Relaxed structures from a DFT study of SiH2Cl2 adsorbed on bare Si0.5Ge0.5(100), with buckled dimers (p(2×2))

They can include metastable forms and reference structures, such as a clean host or a free molecule. Learned potentials proposed many of the starting structures, and made any amorphous part.

A slab (Cl2Ge28H18Si29), relaxed in r2SCAN+rVV10 with the first 32 atoms held:
77
Lattice="11.0667 0 0 0 11.0667 0 0 0 31" pbc="T T F"
H 3.598 0.842 5.015
H 9.121 0.841 5.006
H 4.704 1.916 5.021
H 10.257 1.954 5.036
H 0.807 3.582 5.037
H 6.372 3.599 5.017
H 1.93 4.685 5.029
H 7.483 4.721 5.046
H 9.133 6.326 5.044
H 3.584 6.371 5
H 4.724 7.489 5.036
H 10.237 7.505 5.044
H 0.831 9.102 5.049
H 6.342 9.119 5.042
H 1.928 10.234 5.017
H 7.467 10.225 5.018
Ge 2.767 0 5.959
Ge 8.3 0 5.959
Si 0 2.767 5.959
Ge 5.533 2.767 5.959
Ge 2.767 5.533 5.959
Si 8.3 5.533 5.959
Si 0 8.3 5.959
Si 5.533 8.3 5.959
Si 1.383 1.383 7.343
Ge 6.917 1.383 7.343
Si 4.15 4.15 7.343
Ge 9.683 4.15 7.343
Si 1.383 6.917 7.343
Si 6.917 6.917 7.343
Ge 4.15 9.683 7.343
Ge 9.683 9.683 7.343
Si 2.707 2.83 8.669
Si 0.034 5.532 8.71
Ge 5.545 5.51 8.73
Ge 2.769 8.259 8.738
Si 8.247 8.318 8.688
Si 5.552 11.051 8.711
Ge 0.007 0.04 8.756
Ge 8.338 2.723 8.79
Ge 4.099 1.392 9.952
Ge 9.637 6.922 9.999
Si 1.394 9.672 10.038
Si 1.352 4.149 10.139
Si 6.96 4.147 10.085
Si 9.728 1.384 10.226
Ge 4.182 6.9 10.221
Ge 6.898 9.678 10.178
Si 2.777 11.04 11.313
Ge 5.509 2.752 11.394
Si 8.292 5.533 11.399
Ge 0.01 8.318 11.397
Si 0 2.799 11.568
Ge 2.689 5.543 11.623
Si 5.557 8.28 11.637
Ge 8.381 11.03 11.644
Si 1.423 1.291 12.736
Si 4.03 9.677 12.817
Ge 9.632 4.251 12.906
Si 7.069 6.927 12.908
Ge 7.037 1.53 13.002
Ge 4.157 4.122 12.984
Ge 1.343 7.072 13.001
Si 9.666 9.495 13
Si 4.995 0.552 13.602
Si 0.66 10.341 13.644
Si 6.302 4.875 13.676
Ge 3.225 2.141 14.096
Si 10.515 6.127 14.127
Ge 7.949 3.287 14.537
Ge 8.706 7.836 14.539
Ge 2.394 8.827 14.491
Cl 0.068 5.402 15.998
Cl 0.614 1.334 16.415
Si 2.516 2.151 16.374
H 2.443 3.513 16.941
H 3.385 1.285 17.203

A slab (Cl2Ge28H18Si29), relaxed in r2SCAN+rVV10 with the first 32 atoms held:
77
Lattice="11.0667 0 0 0 11.0667 0 0 0 31" pbc="T T F"
H 3.598 0.842 5.015
H 9.121 0.841 5.006
H 4.704 1.916 5.021
H 10.257 1.954 5.036
H 0.807 3.582 5.037
H 6.372 3.599 5.017
H 1.93 4.685 5.029
H 7.483 4.721 5.046
H 9.133 6.326 5.044
H 3.584 6.371 5
H 4.724 7.489 5.036
H 10.237 7.505 5.044
H 0.831 9.102 5.049
H 6.342 9.119 5.042
H 1.928 10.234 5.017
H 7.467 10.225 5.018
Ge 2.767 0 5.959
Ge 8.3 0 5.959
Si 0 2.767 5.959
Ge 5.533 2.767 5.959
Ge 2.767 5.533 5.959
Si 8.3 5.533 5.959
Si 0 8.3 5.959
Si 5.533 8.3 5.959
Si 1.383 1.383 7.343
Ge 6.917 1.383 7.343
Si 4.15 4.15 7.343
Ge 9.683 4.15 7.343
Si 1.383 6.917 7.343
Si 6.917 6.917 7.343
Ge 4.15 9.683 7.343
Ge 9.683 9.683 7.343
Si 5.54 -0.001 8.72
Si 2.714 2.824 8.674
Si 0.04 5.516 8.697
Ge 5.534 5.532 8.717
Ge 2.766 8.262 8.742
Si 8.245 8.315 8.686
Ge 0.016 0.027 8.771
Ge 8.353 2.716 8.785
Ge 4.081 1.391 9.997
Si 6.955 4.158 10.029
Ge 9.666 6.92 9.975
Si 1.348 4.139 10.131
Si 1.424 9.677 10.071
Si 9.733 1.379 10.242
Ge 4.174 6.908 10.232
Ge 6.891 9.681 10.164
Si 8.274 5.547 11.335
Ge 5.551 2.797 11.366
Ge 11.03 8.331 11.391
Si 2.757 11.062 11.401
Si 0.076 2.731 11.583
Ge 2.692 5.514 11.615
Si 5.523 8.332 11.638
Ge 8.377 11.006 11.637
Ge 9.687 4.241 12.822
Si 7.042 6.937 12.831
Si 1.474 1.282 12.88
Ge 6.891 1.409 12.927
Si 4.02 9.701 12.903
Ge 4.022 3.977 13
Ge 1.439 7.111 13.019
Si 9.729 9.529 12.976
Si 6.057 4.98 13.606
Si 4.77 0.675 13.679
Si 10.38 6.358 13.669
Ge 7.79 3.35 14.117
Si 0.5 10.544 14.057
Ge 3.084 2.225 14.529
Ge 8.661 7.875 14.475
Ge 2.352 8.875 14.546
Cl 10.912 0.2 15.919
Si 8.027 2.93 16.451
H 9.447 2.806 16.843
Cl 7.062 1.154 16.851
H 7.362 3.995 17.238

A slab (Cl2Ge28H18Si29), relaxed in r2SCAN+rVV10 with the first 32 atoms held:
77
Lattice="11.0667 0 0 0 11.0667 0 0 0 31" pbc="T T F"
H 3.598 0.842 5.015
H 9.121 0.841 5.006
H 4.704 1.916 5.021
H 10.257 1.954 5.036
H 0.807 3.582 5.037
H 6.372 3.599 5.017
H 1.93 4.685 5.029
H 7.483 4.721 5.046
H 9.133 6.326 5.044
H 3.584 6.371 5
H 4.724 7.489 5.036
H 10.237 7.505 5.044
H 0.831 9.102 5.049
H 6.342 9.119 5.042
H 1.928 10.234 5.017
H 7.467 10.225 5.018
Ge 2.767 0 5.959
Ge 8.3 0 5.959
Si 0 2.767 5.959
Ge 5.533 2.767 5.959
Ge 2.767 5.533 5.959
Si 8.3 5.533 5.959
Si 0 8.3 5.959
Si 5.533 8.3 5.959
Si 1.383 1.383 7.343
Ge 6.917 1.383 7.343
Si 4.15 4.15 7.343
Ge 9.683 4.15 7.343
Si 1.383 6.917 7.343
Si 6.917 6.917 7.343
Ge 4.15 9.683 7.343
Ge 9.683 9.683 7.343
Si 5.541 0.001 8.722
Si 2.718 2.823 8.676
Si 0.041 5.516 8.695
Ge 5.531 5.53 8.717
Ge 2.765 8.262 8.743
Si 8.245 8.319 8.684
Ge 0.015 0.025 8.771
Ge 8.353 2.714 8.784
Ge 4.086 1.393 10.005
Si 6.953 4.155 10.027
Ge 9.669 6.926 9.967
Si 1.351 4.139 10.128
Si 1.421 9.675 10.073
Si 9.73 1.374 10.241
Ge 4.171 6.907 10.232
Ge 6.89 9.684 10.167
Si 8.27 5.558 11.314
Ge 5.564 2.794 11.386
Ge 11.032 8.325 11.397
Si 2.754 11.061 11.4
Si 0.075 2.729 11.572
Ge 2.689 5.513 11.617
Si 5.522 8.33 11.637
Ge 8.379 11.003 11.648
Ge 9.673 4.24 12.778
Si 7.045 6.936 12.824
Si 1.465 1.279 12.877
Si 4.008 9.689 12.901
Ge 6.893 1.393 12.965
Ge 4.021 3.979 13.005
Ge 1.424 7.099 13.025
Si 9.727 9.516 12.981
Si 6.059 4.981 13.602
Si 4.746 0.667 13.667
Si 10.372 6.321 13.697
Ge 7.803 3.361 14.111
Si 0.497 10.54 14.057
Ge 3.074 2.222 14.521
Ge 8.655 7.864 14.487
Ge 2.343 8.865 14.551
Cl 10.923 0.218 15.917
Si 8.418 3.323 16.416
Cl 10.268 4.233 16.561
H 8.531 1.948 16.947
H 7.467 4.119 17.226

A slab (Cl2Ge28H18Si29), relaxed in r2SCAN+rVV10 with the first 32 atoms held:
77
Lattice="11.0667 0 0 0 11.0667 0 0 0 31" pbc="T T F"
H 3.598 0.842 5.015
H 9.121 0.841 5.006
H 4.704 1.916 5.021
H 10.257 1.954 5.036
H 0.807 3.582 5.037
H 6.372 3.599 5.017
H 1.93 4.685 5.029
H 7.483 4.721 5.046
H 9.133 6.326 5.044
H 3.584 6.371 5
H 4.724 7.489 5.036
H 10.237 7.505 5.044
H 0.831 9.102 5.049
H 6.342 9.119 5.042
H 1.928 10.234 5.017
H 7.467 10.225 5.018
Ge 2.767 0 5.959
Ge 8.3 0 5.959
Si 0 2.767 5.959
Ge 5.533 2.767 5.959
Ge 2.767 5.533 5.959
Si 8.3 5.533 5.959
Si 0 8.3 5.959
Si 5.533 8.3 5.959
Si 1.383 1.383 7.343
Ge 6.917 1.383 7.343
Si 4.15 4.15 7.343
Ge 9.683 4.15 7.343
Si 1.383 6.917 7.343
Si 6.917 6.917 7.343
Ge 4.15 9.683 7.343
Ge 9.683 9.683 7.343
Si 2.711 2.827 8.674
Si 0.043 5.524 8.701
Ge 5.545 5.516 8.723
Ge 2.772 8.254 8.739
Si 8.242 8.326 8.687
Si 5.539 11.06 8.717
Ge 0.007 0.032 8.764
Ge 8.35 2.716 8.786
Ge 4.093 1.398 9.982
Ge 9.637 6.908 9.971
Si 1.414 9.675 10.045
Si 1.352 4.146 10.139
Si 6.949 4.13 10.055
Si 9.734 1.382 10.241
Ge 4.187 6.904 10.227
Ge 6.893 9.692 10.178
Si 8.273 5.535 11.349
Ge 5.528 2.768 11.401
Ge 11.044 8.319 11.382
Si 2.761 11.045 11.358
Si 0.038 2.771 11.581
Ge 2.731 5.496 11.621
Si 5.545 8.31 11.638
Ge 8.342 0 11.659
Si 1.493 1.34 12.839
Si 7.038 6.89 12.837
Si 4.066 9.741 12.848
Ge 9.605 4.204 12.878
Ge 6.989 1.549 13.041
Ge 4.092 3.993 13.012
Ge 1.446 7.085 13.003
Si 9.65 9.522 12.984
Si 4.864 0.714 13.633
Si 10.384 6.31 13.65
Si 0.652 10.374 13.615
Si 6.167 4.906 13.735
Ge 3.131 2.203 14.511
Ge 8.662 7.83 14.472
Ge 2.401 8.88 14.477
Ge 7.904 3.334 14.578
H 2.748 5.524 15.48
Cl 5.441 6.328 16.133
Si 3.506 5.841 16.703
H 2.993 6.989 17.464
Cl 3.58 4.207 17.91

A slab (Cl2Ge28H18Si29), relaxed in r2SCAN+rVV10 with the first 32 atoms held:
77
Lattice="11.0667 0 0 0 11.0667 0 0 0 31" pbc="T T F"
H 3.598 0.842 5.015
H 9.121 0.841 5.006
H 4.704 1.916 5.021
H 10.257 1.954 5.036
H 0.807 3.582 5.037
H 6.372 3.599 5.017
H 1.93 4.685 5.029
H 7.483 4.721 5.046
H 9.133 6.326 5.044
H 3.584 6.371 5
H 4.724 7.489 5.036
H 10.237 7.505 5.044
H 0.831 9.102 5.049
H 6.342 9.119 5.042
H 1.928 10.234 5.017
H 7.467 10.225 5.018
Ge 2.767 0 5.959
Ge 8.3 0 5.959
Si 0 2.767 5.959
Ge 5.533 2.767 5.959
Ge 2.767 5.533 5.959
Si 8.3 5.533 5.959
Si 0 8.3 5.959
Si 5.533 8.3 5.959
Si 1.383 1.383 7.343
Ge 6.917 1.383 7.343
Si 4.15 4.15 7.343
Ge 9.683 4.15 7.343
Si 1.383 6.917 7.343
Si 6.917 6.917 7.343
Ge 4.15 9.683 7.343
Ge 9.683 9.683 7.343
Si 2.709 2.826 8.675
Si 0.048 5.517 8.701
Ge 5.543 5.519 8.723
Ge 2.766 8.261 8.742
Si 8.246 8.317 8.684
Si 5.535 11.065 8.721
Ge 0.007 0.037 8.759
Ge 8.347 2.72 8.786
Ge 4.097 1.414 9.994
Ge 9.656 6.916 9.967
Si 1.418 9.698 10.048
Si 1.352 4.137 10.149
Si 6.958 4.149 10.055
Si 9.735 1.384 10.234
Ge 4.17 6.892 10.226
Ge 6.888 9.675 10.168
Si 8.319 5.518 11.343
Ge 5.555 2.78 11.407
Ge 0.024 8.302 11.358
Si 2.772 11.055 11.374
Si 0.033 2.758 11.595
Ge 2.721 5.494 11.637
Si 5.523 8.307 11.631
Ge 8.33 11.061 11.63
Si 6.972 6.819 12.801
Si 1.503 1.346 12.864
Ge 9.586 4.176 12.884
Si 9.726 9.578 12.91
Si 4.031 9.7 12.869
Ge 6.952 1.494 13.022
Ge 4.07 3.984 13.05
Ge 1.369 7.061 12.974
Si 0.73 10.357 13.632
Si 4.84 0.657 13.665
Si 6.206 4.771 13.671
Si 10.582 6.012 14.067
Ge 8.81 7.7 14.105
Ge 3.131 2.193 14.546
Ge 7.912 3.246 14.549
Ge 2.393 8.794 14.497
Cl 11.006 5.511 16.046
Cl 6.475 9.631 16.038
Si 8.056 8.302 16.266
H 7.529 7.129 17
H 9.099 8.989 17.061

A slab (Cl2Ge28H18Si29), relaxed in r2SCAN+rVV10 with the first 32 atoms held:
77
Lattice="11.0667 0 0 0 11.0667 0 0 0 31" pbc="T T F"
H 3.598 0.842 5.015
H 9.121 0.841 5.006
H 4.704 1.916 5.021
H 10.257 1.954 5.036
H 0.807 3.582 5.037
H 6.372 3.599 5.017
H 1.93 4.685 5.029
H 7.483 4.721 5.046
H 9.133 6.326 5.044
H 3.584 6.371 5
H 4.724 7.489 5.036
H 10.237 7.505 5.044
H 0.831 9.102 5.049
H 6.342 9.119 5.042
H 1.928 10.234 5.017
H 7.467 10.225 5.018
Ge 2.767 0 5.959
Ge 8.3 0 5.959
Si 0 2.767 5.959
Ge 5.533 2.767 5.959
Ge 2.767 5.533 5.959
Si 8.3 5.533 5.959
Si 0 8.3 5.959
Si 5.533 8.3 5.959
Si 1.383 1.383 7.343
Ge 6.917 1.383 7.343
Si 4.15 4.15 7.343
Ge 9.683 4.15 7.343
Si 1.383 6.917 7.343
Si 6.917 6.917 7.343
Ge 4.15 9.683 7.343
Ge 9.683 9.683 7.343
Si 2.71 2.826 8.671
Si 0.041 5.526 8.702
Ge 5.548 5.516 8.725
Ge 2.773 8.253 8.741
Si 8.24 8.324 8.685
Si 5.54 11.062 8.719
Ge 0.008 0.035 8.761
Ge 8.349 2.715 8.789
Ge 4.106 1.417 9.983
Ge 9.652 6.929 9.972
Si 1.429 9.696 10.04
Si 1.346 4.137 10.134
Si 6.97 4.152 10.06
Si 9.727 1.369 10.242
Ge 4.183 6.894 10.23
Ge 6.884 9.678 10.176
Ge 5.552 2.786 11.404
Si 8.298 5.553 11.361
Ge 0.006 8.337 11.371
Si 2.781 11.061 11.358
Si 0.037 2.754 11.577
Ge 2.721 5.483 11.616
Si 5.541 8.295 11.647
Ge 8.344 11.03 11.656
Si 1.475 1.313 12.835
Ge 9.591 4.167 12.872
Si 7.026 6.872 12.865
Si 4.036 9.703 12.859
Ge 6.96 1.494 13.019
Ge 4.055 3.984 13.04
Ge 1.404 7.066 12.963
Si 9.636 9.48 12.99
Si 6.178 4.829 13.634
Si 0.638 10.335 13.598
Si 4.839 0.665 13.65
Si 10.397 6.227 13.735
Ge 3.109 2.176 14.507
Ge 7.87 3.291 14.526
Ge 8.661 7.797 14.516
Ge 2.364 8.83 14.481
H 10.944 2.551 15.552
Cl 0.57 5.272 16.21
Si 0.209 3.308 16.771
H 1.414 2.846 17.473
Cl 9.705 3.271 18.062

A slab (Cl2Ge28H18Si29), relaxed in r2SCAN+rVV10 with the first 32 atoms held:
77
Lattice="11.0667 0 0 0 11.0667 0 0 0 31" pbc="T T F"
H 3.598 0.842 5.015
H 9.121 0.841 5.006
H 4.704 1.916 5.021
H 10.257 1.954 5.036
H 0.807 3.582 5.037
H 6.372 3.599 5.017
H 1.93 4.685 5.029
H 7.483 4.721 5.046
H 9.133 6.326 5.044
H 3.584 6.371 5
H 4.724 7.489 5.036
H 10.237 7.505 5.044
H 0.831 9.102 5.049
H 6.342 9.119 5.042
H 1.928 10.234 5.017
H 7.467 10.225 5.018
Ge 2.767 0 5.959
Ge 8.3 0 5.959
Si 0 2.767 5.959
Ge 5.533 2.767 5.959
Ge 2.767 5.533 5.959
Si 8.3 5.533 5.959
Si 0 8.3 5.959
Si 5.533 8.3 5.959
Si 1.383 1.383 7.343
Ge 6.917 1.383 7.343
Si 4.15 4.15 7.343
Ge 9.683 4.15 7.343
Si 1.383 6.917 7.343
Si 6.917 6.917 7.343
Ge 4.15 9.683 7.343
Ge 9.683 9.683 7.343
Si 2.712 2.828 8.671
Si 0.04 5.525 8.703
Ge 5.544 5.516 8.725
Ge 2.772 8.256 8.742
Si 8.242 8.326 8.687
Si 5.54 11.055 8.714
Ge 0.008 0.03 8.766
Ge 8.35 2.718 8.787
Ge 4.084 1.382 9.971
Ge 9.626 6.901 9.976
Si 6.941 4.123 10.057
Si 1.357 4.153 10.136
Si 1.405 9.665 10.054
Si 9.736 1.386 10.238
Ge 4.19 6.909 10.229
Ge 6.896 9.692 10.179
Ge 5.514 2.747 11.384
Si 8.253 5.536 11.358
Ge 11.037 8.304 11.392
Si 2.75 11.046 11.36
Si 0.043 2.78 11.573
Ge 2.737 5.503 11.621
Si 5.547 8.317 11.646
Ge 8.348 0 11.655
Si 1.496 1.361 12.842
Si 4.07 9.76 12.848
Ge 9.623 4.226 12.861
Si 7.043 6.909 12.864
Ge 7.003 1.557 13.032
Ge 4.122 3.997 12.981
Ge 1.466 7.091 13.022
Si 9.662 9.534 12.984
Si 4.877 0.731 13.633
Si 0.664 10.391 13.612
Si 10.399 6.328 13.653
Si 6.179 4.922 13.765
Ge 3.14 2.233 14.497
Ge 7.939 3.339 14.549
Ge 8.678 7.848 14.488
Ge 2.408 8.902 14.489
Cl 5.369 5.787 16.149
H 5.538 2.914 16.329
Si 5.202 4.012 17.247
H 3.832 3.997 17.78
Cl 6.539 4.087 18.773

A slab (Cl2Ge28H18Si29), relaxed in r2SCAN+rVV10 with the first 32 atoms held:
77
Lattice="11.0667 0 0 0 11.0667 0 0 0 31" pbc="T T F"
H 3.598 0.842 5.015
H 9.121 0.841 5.006
H 4.704 1.916 5.021
H 10.257 1.954 5.036
H 0.807 3.582 5.037
H 6.372 3.599 5.017
H 1.93 4.685 5.029
H 7.483 4.721 5.046
H 9.133 6.326 5.044
H 3.584 6.371 5
H 4.724 7.489 5.036
H 10.237 7.505 5.044
H 0.831 9.102 5.049
H 6.342 9.119 5.042
H 1.928 10.234 5.017
H 7.467 10.225 5.018
Ge 2.767 0 5.959
Ge 8.3 0 5.959
Si 0 2.767 5.959
Ge 5.533 2.767 5.959
Ge 2.767 5.533 5.959
Si 8.3 5.533 5.959
Si 0 8.3 5.959
Si 5.533 8.3 5.959
Si 1.383 1.383 7.343
Ge 6.917 1.383 7.343
Si 4.15 4.15 7.343
Ge 9.683 4.15 7.343
Si 1.383 6.917 7.343
Si 6.917 6.917 7.343
Ge 4.15 9.683 7.343
Ge 9.683 9.683 7.343
Si 2.712 2.824 8.671
Si 0.042 5.519 8.698
Ge 5.549 5.515 8.727
Ge 2.767 8.262 8.738
Si 8.247 8.318 8.688
Si 5.541 11.06 8.717
Ge 11.066 0.041 8.762
Ge 8.349 2.719 8.791
Ge 4.099 1.404 9.982
Ge 9.648 6.902 9.975
Si 1.407 9.687 10.039
Si 1.347 4.137 10.133
Si 6.957 4.139 10.069
Ge 4.183 6.909 10.221
Ge 6.9 9.691 10.172
Si 9.728 1.386 10.253
Si 2.733 0.018 11.341
Ge 5.529 2.776 11.41
Si 8.278 5.547 11.373
Ge 11.019 8.345 11.352
Si 0.047 2.768 11.596
Ge 2.74 5.48 11.602
Si 5.555 8.302 11.63
Ge 8.344 11.048 11.666
Si 4.098 9.788 12.793
Si 1.501 1.338 12.853
Ge 9.591 4.176 12.9
Si 7.039 6.909 12.875
Ge 1.349 7.008 12.928
Ge 6.97 1.52 13.038
Ge 4.088 4.012 13.04
Si 9.699 9.519 12.953
Si 4.829 0.758 13.672
Si 6.195 4.877 13.668
Si 10.3 6.295 13.688
Si 0.442 10.623 13.998
Ge 2.247 8.963 14.102
Ge 3.095 2.248 14.534
Ge 8.653 7.889 14.493
Ge 7.878 3.307 14.561
Cl 11.054 0.092 15.966
Cl 4.612 7.105 16.042
Si 2.982 8.371 16.273
H 1.952 7.635 17.042
H 3.456 9.551 17.032

A slab (Cl2Ge28H18Si29), relaxed in r2SCAN+rVV10 with the first 32 atoms held:
77
Lattice="11.0667 0 0 0 11.0667 0 0 0 31" pbc="T T F"
H 3.598 0.842 5.015
H 9.121 0.841 5.006
H 4.704 1.916 5.021
H 10.257 1.954 5.036
H 0.807 3.582 5.037
H 6.372 3.599 5.017
H 1.93 4.685 5.029
H 7.483 4.721 5.046
H 9.133 6.326 5.044
H 3.584 6.371 5
H 4.724 7.489 5.036
H 10.237 7.505 5.044
H 0.831 9.102 5.049
H 6.342 9.119 5.042
H 1.928 10.234 5.017
H 7.467 10.225 5.018
Ge 2.767 0 5.959
Ge 8.3 0 5.959
Si 0 2.767 5.959
Ge 5.533 2.767 5.959
Ge 2.767 5.533 5.959
Si 8.3 5.533 5.959
Si 0 8.3 5.959
Si 5.533 8.3 5.959
Si 1.383 1.383 7.343
Ge 6.917 1.383 7.343
Si 4.15 4.15 7.343
Ge 9.683 4.15 7.343
Si 1.383 6.917 7.343
Si 6.917 6.917 7.343
Ge 4.15 9.683 7.343
Ge 9.683 9.683 7.343
Si 5.533 0.001 8.725
Si 2.715 2.821 8.673
Si 0.054 5.514 8.696
Ge 5.546 5.526 8.715
Ge 2.762 8.261 8.744
Si 8.238 8.328 8.684
Ge 0.008 0.023 8.768
Ge 8.348 2.721 8.784
Ge 9.651 6.908 9.947
Ge 4.096 1.415 10.005
Si 6.939 4.138 10.046
Si 1.361 4.136 10.139
Si 1.428 9.692 10.075
Si 9.731 1.376 10.23
Ge 4.182 6.905 10.215
Ge 6.889 9.689 10.18
Si 8.293 5.536 11.316
Ge 5.57 2.774 11.407
Ge 11.033 8.303 11.377
Si 2.785 11.048 11.398
Si 0.059 2.735 11.569
Ge 2.769 5.464 11.613
Si 5.501 8.337 11.636
Ge 8.306 0.035 11.653
Ge 9.578 4.12 12.839
Si 6.953 6.836 12.766
Si 1.528 1.365 12.886
Si 9.719 9.632 12.931
Si 4.067 9.776 12.89
Ge 6.877 1.511 13.014
Ge 1.494 7.074 12.975
Ge 4.086 3.959 13.05
Si 10.528 6.123 13.622
Si 0.746 10.385 13.629
Si 6.196 4.81 13.676
Si 4.985 0.507 14.099
Ge 8.769 7.741 14.077
Ge 7.891 3.256 14.539
Ge 2.427 8.835 14.488
Ge 3.159 2.193 14.571
Cl 5.627 10.828 15.957
Si 8.132 7.775 16.374
Cl 6.252 6.919 16.48
H 8.058 9.14 16.935
H 9.046 6.93 17.177

A slab (Cl2Ge28H18Si29), relaxed in r2SCAN+rVV10 with the first 32 atoms held:
77
Lattice="11.0667 0 0 0 11.0667 0 0 0 31" pbc="T T F"
H 3.598 0.842 5.015
H 9.121 0.841 5.006
H 4.704 1.916 5.021
H 10.257 1.954 5.036
H 0.807 3.582 5.037
H 6.372 3.599 5.017
H 1.93 4.685 5.029
H 7.483 4.721 5.046
H 9.133 6.326 5.044
H 3.584 6.371 5
H 4.724 7.489 5.036
H 10.237 7.505 5.044
H 0.831 9.102 5.049
H 6.342 9.119 5.042
H 1.928 10.234 5.017
H 7.467 10.225 5.018
Ge 2.767 0 5.959
Ge 8.3 0 5.959
Si 0 2.767 5.959
Ge 5.533 2.767 5.959
Ge 2.767 5.533 5.959
Si 8.3 5.533 5.959
Si 0 8.3 5.959
Si 5.533 8.3 5.959
Si 1.383 1.383 7.343
Ge 6.917 1.383 7.343
Si 4.15 4.15 7.343
Ge 9.683 4.15 7.343
Si 1.383 6.917 7.343
Si 6.917 6.917 7.343
Ge 4.15 9.683 7.343
Ge 9.683 9.683 7.343
Si 5.532 0.001 8.723
Si 2.712 2.822 8.672
Si 0.05 5.515 8.698
Ge 5.547 5.525 8.718
Ge 2.764 8.26 8.743
Si 8.238 8.326 8.684
Ge 0.008 0.026 8.765
Ge 8.347 2.727 8.786
Ge 4.096 1.417 9.999
Ge 9.648 6.91 9.953
Si 1.357 4.136 10.141
Si 6.945 4.146 10.058
Si 1.432 9.698 10.067
Si 9.733 1.382 10.226
Ge 4.178 6.899 10.218
Ge 6.886 9.684 10.177
Si 8.294 5.548 11.341
Ge 5.569 2.771 11.403
Ge 11.048 8.305 11.364
Si 2.785 11.053 11.392
Ge 8.309 0.035 11.635
Si 0.059 2.735 11.577
Ge 2.763 5.459 11.618
Si 5.496 8.332 11.637
Si 6.934 6.84 12.799
Si 1.528 1.357 12.888
Ge 9.577 4.119 12.856
Si 9.721 9.631 12.9
Si 4.054 9.766 12.882
Ge 6.874 1.495 13.001
Ge 1.475 7.07 12.969
Ge 4.073 3.942 13.055
Si 6.191 4.777 13.649
Si 0.74 10.376 13.622
Si 10.515 6.123 13.658
Si 4.997 0.478 14.093
Ge 8.763 7.767 14.068
Ge 7.88 3.241 14.524
Ge 2.414 8.825 14.485
Ge 3.167 2.167 14.579
Cl 5.694 10.761 15.922
Si 8.591 7.912 16.43
H 7.253 7.53 16.932
H 8.997 9.239 16.943
Cl 9.958 6.515 17.119

A slab (Cl2Ge28H18Si29), relaxed in r2SCAN+rVV10 with the first 32 atoms held:
77
Lattice="11.0667 0 0 0 11.0667 0 0 0 31" pbc="T T F"
H 3.598 0.842 5.015
H 9.121 0.841 5.006
H 4.704 1.916 5.021
H 10.257 1.954 5.036
H 0.807 3.582 5.037
H 6.372 3.599 5.017
H 1.93 4.685 5.029
H 7.483 4.721 5.046
H 9.133 6.326 5.044
H 3.584 6.371 5
H 4.724 7.489 5.036
H 10.237 7.505 5.044
H 0.831 9.102 5.049
H 6.342 9.119 5.042
H 1.928 10.234 5.017
H 7.467 10.225 5.018
Ge 2.767 0 5.959
Ge 8.3 0 5.959
Si 0 2.767 5.959
Ge 5.533 2.767 5.959
Ge 2.767 5.533 5.959
Si 8.3 5.533 5.959
Si 0 8.3 5.959
Si 5.533 8.3 5.959
Si 1.383 1.383 7.343
Ge 6.917 1.383 7.343
Si 4.15 4.15 7.343
Ge 9.683 4.15 7.343
Si 1.383 6.917 7.343
Si 6.917 6.917 7.343
Ge 4.15 9.683 7.343
Ge 9.683 9.683 7.343
Si 2.711 2.827 8.671
Si 0.042 5.525 8.702
Ge 5.545 5.516 8.724
Ge 2.771 8.254 8.742
Si 8.241 8.325 8.684
Si 5.54 11.061 8.718
Ge 0.007 0.034 8.762
Ge 8.349 2.715 8.789
Ge 4.102 1.411 9.982
Ge 9.647 6.923 9.971
Si 1.422 9.689 10.044
Si 1.35 4.14 10.136
Si 6.963 4.147 10.057
Si 9.729 1.373 10.242
Ge 4.184 6.897 10.23
Ge 6.887 9.681 10.176
Ge 5.552 2.775 11.403
Si 8.289 5.549 11.354
Ge 11.065 8.329 11.377
Si 2.773 11.059 11.357
Si 0.038 2.76 11.576
Ge 2.73 5.482 11.621
Si 5.544 8.297 11.645
Ge 8.347 11.036 11.656
Si 1.48 1.325 12.837
Si 4.05 9.721 12.849
Ge 9.594 4.184 12.858
Si 7.028 6.874 12.864
Ge 6.975 1.504 13.029
Ge 4.069 3.978 13.039
Ge 1.415 7.072 12.969
Si 9.638 9.485 12.989
Si 6.193 4.827 13.64
Si 0.636 10.351 13.595
Si 4.848 0.685 13.652
Si 10.409 6.233 13.76
Ge 3.11 2.182 14.521
Ge 7.898 3.3 14.53
Ge 8.659 7.807 14.515
Ge 2.372 8.858 14.462
H 2.79 5.578 15.442
Cl 0.056 5.108 16.234
Si 2.011 5.663 16.689
H 1.949 7.002 17.289
Cl 2.737 4.339 18.049
